Relaxed point defects in Ti5Si4 (P41212)

Each is one defect in a periodic cell, named by the atoms that it adds and removes. Nearby atoms may have rearranged, and its site needn't be the most stable one. Unless it was free, the lattice is the bulk crystal's, which may come from another functional.

Pt in place of one Ti atom (PtSi32Ti39), relaxed in r2SCAN:
72
Lattice="6.6844 6.6844 0 -6.6844 6.6844 0 0 0 12.1566" pbc="T T T"
Ti 1.14 7.824 0.001
Pt -5.477 7.886 0
Ti -3.352 5.63 0.38
Ti 3.333 5.633 0.374
Si 1.367 3.663 0.757
Si 1.331 10.332 0.761
Si -1.379 7.628 0.951
Si 5.252 7.607 0.982
Ti 0.022 5.678 1.475
Ti 0.035 12.381 1.465
Ti 3.31 9.044 1.561
Ti -3.336 9.052 1.591
Si -1.973 4.303 2.107
Si -1.955 11.001 2.103
Si -4.675 7.012 2.256
Si 2.007 6.99 2.273
Ti 0.013 9.005 2.648
Ti 0.012 2.326 2.66
Ti -4.493 4.509 3.02
Ti 2.201 4.481 3.032
Ti -2.318 6.672 3.415
Ti 4.382 6.67 3.436
Si -0.303 4.678 3.808
Si -0.3 11.363 3.807
Si -4.296 8.654 3.974
Si 2.388 8.655 3.978
Ti -2.345 3.371 4.519
Ti -2.341 10.057 4.512
Ti -5.693 6.665 4.578
Ti 0.999 6.655 4.599
Si -0.954 8.056 5.141
Si -0.948 1.382 5.152
Si 3.041 5.35 5.313
Si -3.65 5.353 5.304
Ti 1.029 3.359 5.684
Ti 1.033 10.052 5.689
Ti -1.146 5.538 6.08
Ti -1.139 12.228 6.08
Ti -3.325 7.712 6.475
Ti 3.369 7.716 6.47
Si -1.333 9.723 6.845
Si -1.33 3.034 6.855
Si -5.3 5.736 7.007
Si 1.373 5.729 7.018
Ti -0.018 0.991 7.58
Ti -3.312 4.339 7.64
Ti 3.374 4.342 7.646
Ti -0.027 7.682 7.561
Si 1.971 2.387 8.184
Si 1.973 9.071 8.182
Si -2.004 6.38 8.351
Si 4.68 6.384 8.352
Ti -0.011 4.365 8.744
Ti -0.013 11.065 8.723
Ti -2.173 2.19 9.14
Ti -2.201 8.884 9.126
Ti -4.357 6.697 9.499
Ti 2.322 6.696 9.512
Si 0.331 2.006 9.902
Si 0.307 8.691 9.886
Si -2.38 4.711 10.053
Si 4.318 4.729 10.056
Ti 2.37 3.347 10.568
Ti 2.362 9.993 10.6
Ti -1.003 6.705 10.684
Ti 5.698 6.719 10.694
Si 0.945 5.303 11.208
Si 0.924 11.938 11.178
Si -3.018 8.05 11.401
Si 3.648 8.013 11.398
Ti -1.052 3.329 11.779
Ti -1.049 10.017 11.786

Pt in place of one Si atom (PtSi31Ti40), relaxed in r2SCAN:
72
Lattice="6.6844 6.6844 0 -6.6844 6.6844 0 0 0 12.1566" pbc="T T T"
Ti -5.54 7.803 0.004
Ti 1.154 7.876 0.013
Ti -3.375 5.652 0.398
Ti 3.382 5.704 0.442
Si 1.308 3.617 0.793
Si 1.334 10.337 0.773
Si -1.359 7.634 0.941
Si 5.311 7.623 0.95
Ti 0.049 5.678 1.469
Ti 0.028 12.368 1.493
Ti -3.373 9.013 1.554
Ti 3.316 9.031 1.573
Si -1.955 4.294 2.083
Si -1.954 10.953 2.107
Si -4.677 6.985 2.278
Si 2.009 6.992 2.286
Ti 0.016 2.297 2.651
Ti 0.021 8.998 2.659
Ti -4.483 4.487 3.041
Ti 2.205 4.49 3.043
Ti -2.316 6.67 3.429
Ti 4.38 6.658 3.423
Si -0.295 4.677 3.807
Si -0.301 11.36 3.815
Si -4.291 8.649 3.98
Si 2.388 8.655 3.99
Ti -2.342 3.371 4.503
Ti -2.344 10.056 4.529
Ti -5.686 6.659 4.599
Ti 0.997 6.662 4.604
Si -0.955 1.372 5.131
Si -0.952 8.066 5.137
Si -3.645 5.351 5.308
Si 3.04 5.356 5.311
Ti 1.036 3.359 5.691
Ti 1.027 10.054 5.69
Ti -1.148 5.544 6.073
Ti -1.142 12.225 6.081
Ti -3.324 7.719 6.461
Ti 3.36 7.721 6.468
Si -1.349 3.034 6.827
Si -1.336 9.725 6.85
Si -5.308 5.737 7.018
Si 1.371 5.736 7.013
Ti -0.03 1 7.548
Ti -3.315 4.349 7.632
Ti 3.368 4.341 7.633
Ti -0.03 7.69 7.559
Si 1.964 2.387 8.177
Si 1.953 9.103 8.162
Si -2.017 6.387 8.345
Si 4.678 6.379 8.349
Ti -0.06 4.341 8.678
Ti -0.026 11.075 8.735
Ti -2.194 2.207 9.115
Ti -2.204 8.881 9.12
Ti -4.388 6.7 9.502
Ti 2.328 6.772 9.495
Si 0.298 1.988 9.882
Si 0.3 8.724 9.884
Si -2.399 4.717 10.053
Si 4.288 4.716 10.063
Ti 2.353 3.269 10.625
Ti 2.338 10.008 10.597
Ti -0.974 6.706 10.666
Ti 5.674 6.709 10.678
Pt 0.999 5.287 11.138
Si 0.941 11.993 11.219
Si -3.032 7.988 11.394
Si 3.659 8.043 11.402
Ti -1.074 3.259 11.762
Ti -1.046 10.007 11.778
